Relaxed structures: C2/c Nb2O5(100) on I4/mmm RbAgO(110)

3 cells of Nb2O5(100) on 2 of RbAgO(110), with [001] along [001]; the film is strained by +3.6% and −3.5% in the plane and −0.1% along its normal. The learned potential PET-MAD placed the film on the substrate, for up to three pairs of terminations. DFT then relaxed up to 6 Å on each side of the interface, with the rest of the substrate held and the rest of the film rigid, and the same atoms of each slab alone.

The interface (24 Ag, 36 Nb, 114 O and 24 Rb atoms), relaxed in r2SCAN+rVV10:
198
Lattice="5.7457 0 0 0 14.0963 0 0 0 51.2" pbc="T T F"
Rb 0.003 2.295 6.768
Rb 2.879 4.753 6.769
Rb 2.876 9.343 6.768
Rb 0.006 11.801 6.769
Ag 2.876 0 7.074
O 2.875 2.053 7.101
O 0.008 4.995 7.096
Ag 0.003 7.048 7.074
O 0.002 9.101 7.101
O 2.881 12.043 7.096
Ag 2.874 2.071 9.145
Ag 0.005 4.983 9.142
Ag 0.002 9.119 9.145
Ag 2.878 12.031 9.142
Ag 2.873 0 11.2
O 2.873 2.046 11.191
O 0 5.002 11.191
Ag 0 7.048 11.2
O 0 9.094 11.191
O 2.873 12.05 11.191
Rb 0 2.209 11.353
Rb 2.873 4.84 11.353
Rb 2.873 9.257 11.353
Rb 0 11.888 11.353
Rb 2.873 2.209 13.984
Rb 0 4.84 13.984
Rb 0 9.257 13.984
Rb 2.873 11.888 13.984
Ag 0 0 14.138
O 0 2.046 14.147
O 2.873 5.002 14.147
Ag 2.873 7.048 14.138
O 2.873 9.094 14.147
O 0 12.05 14.147
Ag 0 2.055 16.193
Ag 2.873 4.993 16.193
Ag 2.873 9.104 16.193
Ag 0 12.041 16.193
Ag 0 0 18.248
O 0 2.046 18.239
O 2.873 5.002 18.239
Ag 2.873 7.048 18.248
O 2.873 9.094 18.239
O 0 12.05 18.239
Rb 2.873 2.209 18.401
Rb 0 4.84 18.401
Rb 0 9.257 18.401
Rb 2.873 11.888 18.401
Rb 0 2.209 21.032
Rb 2.873 4.84 21.032
Rb 2.873 9.257 21.032
Rb 0 11.888 21.032
O 5.732 9.063 21.144
O 2.859 12.079 21.146
Ag 2.868 0.031 21.219
Ag 5.741 7.014 21.214
O 2.875 2.074 21.298
O 0.002 4.971 21.291
Ag 5.725 9.121 23.184
Ag 2.848 12.013 23.186
Ag 2.961 2.014 23.358
Ag 0.088 5.024 23.352
Rb 2.82 9.153 24.955
Rb 5.687 11.97 24.957
Rb 0.104 2.073 25.187
Rb 2.977 4.962 25.187
Ag 0.098 7.144 25.185
O 0.024 9.319 25.223
O 2.891 11.806 25.224
Ag 2.968 13.984 25.188
O 3.071 1.946 25.434
O 0.198 5.086 25.427
O 4.154 7.906 26.705
O 1.274 13.229 26.7
O 1.49 3.282 27.076
O 4.362 3.757 27.077
O 1.512 8.09 27.181
O 4.377 13.042 27.178
Nb 0.061 9.255 27.361
O 3.983 10.383 27.411
O 1.108 10.748 27.41
Nb 2.927 11.865 27.359
Nb 3.01 2.349 27.635
Nb 0.139 4.677 27.637
O 4.865 1.377 27.714
O 1.996 5.66 27.714
Nb 3.121 7.088 28.02
Nb 0.234 14.035 28.014
O 1.958 0.917 28.209
O 4.841 6.12 28.215
O 5.539 8.832 29.252
O 2.665 12.295 29.251
O 2.965 3.052 29.451
O 0.092 3.978 29.453
O 2.84 7.971 29.642
O 5.713 13.156 29.641
O 3.766 0.882 30.747
O 0.897 1.417 30.725
O 3.769 5.613 30.723
O 0.892 6.147 30.749
O 3.807 10.38 30.775
O 0.933 10.747 30.776
Nb 2.383 2.377 31.124
Nb 5.253 4.65 31.127
Nb 5.25 9.347 31.081
Nb 2.379 11.777 31.078
Nb 2.356 7.064 31.261
Nb 5.228 14.059 31.263
O 4.323 3.19 32.001
O 1.454 3.843 31.998
O 4.323 7.903 31.997
O 1.388 8.527 32.016
O 4.257 12.601 32.018
O 1.453 13.227 31.994
O 5.43 0.838 33.065
O 2.56 1.498 33.066
O 5.43 5.537 33.065
O 2.56 6.196 33.066
O 5.43 10.236 33.065
O 2.56 10.895 33.066
Nb 1.632 0.015 33.896
Nb 4.497 2.303 33.903
Nb 1.632 4.713 33.896
Nb 4.497 7.002 33.903
Nb 1.632 9.412 33.896
Nb 4.497 11.7 33.903
O 0.234 3.253 34.291
O 3.111 3.786 34.299
O 0.234 7.952 34.291
O 3.111 8.485 34.299
O 0.234 12.651 34.291
O 3.111 13.184 34.299
O 1.152 0.714 35.617
O 4.012 1.616 35.62
O 1.152 5.413 35.617
O 4.012 6.315 35.62
O 1.152 10.111 35.617
O 4.012 11.014 35.62
O 2.038 3.242 36.934
O 4.915 3.782 36.945
O 2.038 7.941 36.934
O 4.915 8.48 36.945
O 2.038 12.64 36.934
O 4.915 13.179 36.945
Nb 0.654 0.028 37.33
Nb 3.518 2.318 37.335
Nb 0.654 4.726 37.33
Nb 3.518 7.017 37.335
Nb 0.654 9.425 37.33
Nb 3.518 11.716 37.335
O 2.593 0.838 38.168
O 5.474 1.5 38.166
O 2.593 5.536 38.168
O 5.474 6.198 38.166
O 2.593 10.235 38.168
O 5.474 10.897 38.166
O 3.712 3.188 39.227
O 0.841 3.847 39.228
O 3.712 7.886 39.227
O 0.841 8.546 39.228
O 3.712 12.585 39.227
O 0.841 13.244 39.228
Nb 5.66 2.368 40.056
Nb 2.785 4.665 40.059
Nb 5.66 7.067 40.056
Nb 2.785 9.364 40.059
Nb 5.66 11.765 40.056
Nb 2.785 14.063 40.059
O 4.247 0.924 40.47
O 1.377 1.414 40.476
O 4.247 5.623 40.47
O 1.377 6.112 40.476
O 4.247 10.322 40.47
O 1.377 10.811 40.476
O 5.237 3.096 41.785
O 2.364 3.94 41.787
O 5.237 7.795 41.785
O 2.364 8.639 41.787
O 5.237 12.493 41.785
O 2.364 13.338 41.787
O 0.857 1.089 43.476
O 3.727 1.255 43.478
O 0.857 5.787 43.476
O 3.727 5.954 43.478
O 0.857 10.486 43.476
O 3.727 10.652 43.478
Nb 5.109 2.491 43.563
Nb 2.238 4.541 43.568
Nb 5.109 7.19 43.563
Nb 2.238 9.239 43.568
Nb 5.109 11.888 43.563
Nb 2.238 13.938 43.568
O 1.057 3.378 44.405
O 3.934 3.668 44.399
O 1.057 8.077 44.405
O 3.934 8.366 44.399
O 1.057 12.776 44.405
O 3.934 13.065 44.399

The strained slab of C2/c Nb2O5(100) alone (36 Nb and 90 O atoms), relaxed in r2SCAN+rVV10:
126
Lattice="5.7457 0 0 0 14.0963 0 0 0 32" pbc="T T F"
O 4.29 8.298 7.129
O 1.258 13.119 7.099
O 1.564 3.404 7.377
O 4.483 3.778 7.364
O 4.138 12.866 7.438
O 1.449 8.301 7.521
O 4.534 1.316 7.874
O 1.829 5.828 7.955
Nb 5.724 9.193 8.089
O 0.931 10.831 8.082
Nb 5.644 13.87 8.063
Nb 2.868 2.35 8.207
Nb 0.113 4.575 8.155
Nb 3.081 7.149 8.176
Nb 2.682 11.825 8.16
O 3.79 10.438 8.351
O 1.687 1.036 8.534
O 4.707 6.136 8.458
O 0.02 3.933 9.938
O 2.841 7.77 9.946
O 5.65 8.681 9.909
O 2.689 12.488 9.925
O 5.625 13.346 9.903
O 2.911 3.094 9.963
O 3.802 0.918 11.248
O 0.934 6.107 11.239
O 0.932 1.41 11.257
O 3.812 5.614 11.255
O 3.8 10.338 11.253
O 0.928 10.794 11.265
Nb 5.277 14.053 11.639
Nb 2.406 2.369 11.658
Nb 5.279 4.648 11.65
Nb 2.4 7.062 11.665
Nb 5.264 9.364 11.652
Nb 2.395 11.765 11.667
O 4.335 3.195 12.499
O 1.463 3.838 12.495
O 4.328 7.9 12.496
O 1.455 8.529 12.492
O 4.323 12.597 12.492
O 1.448 13.232 12.494
O 5.452 0.836 13.556
O 2.582 1.495 13.558
O 5.452 5.535 13.556
O 2.582 6.194 13.558
O 5.452 10.233 13.556
O 2.582 10.893 13.558
Nb 1.654 0.012 14.388
Nb 4.519 2.3 14.394
Nb 1.654 4.711 14.388
Nb 4.519 6.999 14.394
Nb 1.654 9.41 14.388
Nb 4.519 11.698 14.394
O 0.255 3.251 14.782
O 3.133 3.784 14.791
O 0.255 7.95 14.782
O 3.133 8.483 14.791
O 0.255 12.649 14.782
O 3.133 13.181 14.791
O 1.174 0.712 16.108
O 4.033 1.614 16.111
O 1.174 5.41 16.108
O 4.033 6.313 16.111
O 1.174 10.109 16.108
O 4.033 11.012 16.111
O 2.06 3.24 17.425
O 4.937 3.78 17.437
O 2.06 7.939 17.425
O 4.937 8.478 17.437
O 2.06 12.637 17.425
O 4.937 13.177 17.437
Nb 0.675 0.025 17.822
Nb 3.539 2.316 17.827
Nb 0.675 4.724 17.822
Nb 3.539 7.015 17.827
Nb 0.675 9.423 17.822
Nb 3.539 11.714 17.827
O 2.615 0.835 18.66
O 5.496 1.497 18.658
O 2.615 5.534 18.66
O 5.496 6.196 18.658
O 2.615 10.233 18.66
O 5.496 10.895 18.658
O 3.733 3.185 19.719
O 0.863 3.845 19.72
O 3.733 7.884 19.719
O 0.863 8.543 19.72
O 3.733 12.583 19.719
O 0.863 13.242 19.72
Nb 5.682 2.366 20.547
Nb 5.682 7.064 20.547
Nb 5.682 11.763 20.547
Nb 2.806 4.663 20.551
Nb 2.806 9.362 20.551
Nb 2.806 14.061 20.551
O 4.269 0.922 20.962
O 1.398 1.411 20.968
O 4.269 5.621 20.962
O 1.398 6.11 20.968
O 4.269 10.319 20.962
O 1.398 10.809 20.968
O 5.258 3.094 22.276
O 2.386 3.938 22.279
O 5.258 7.792 22.276
O 2.386 8.637 22.279
O 5.258 12.491 22.276
O 2.386 13.336 22.279
O 0.878 1.086 23.967
O 3.749 1.253 23.97
O 0.878 5.785 23.967
O 3.749 5.952 23.97
O 0.878 10.484 23.967
O 3.749 10.65 23.97
Nb 5.131 2.489 24.055
Nb 2.259 4.538 24.059
Nb 5.131 7.187 24.055
Nb 2.259 9.237 24.059
Nb 5.131 11.886 24.055
Nb 2.259 13.936 24.059
O 1.079 3.376 24.897
O 3.955 3.665 24.891
O 1.079 8.075 24.897
O 3.955 8.364 24.891
O 1.079 12.774 24.897
O 3.955 13.063 24.891
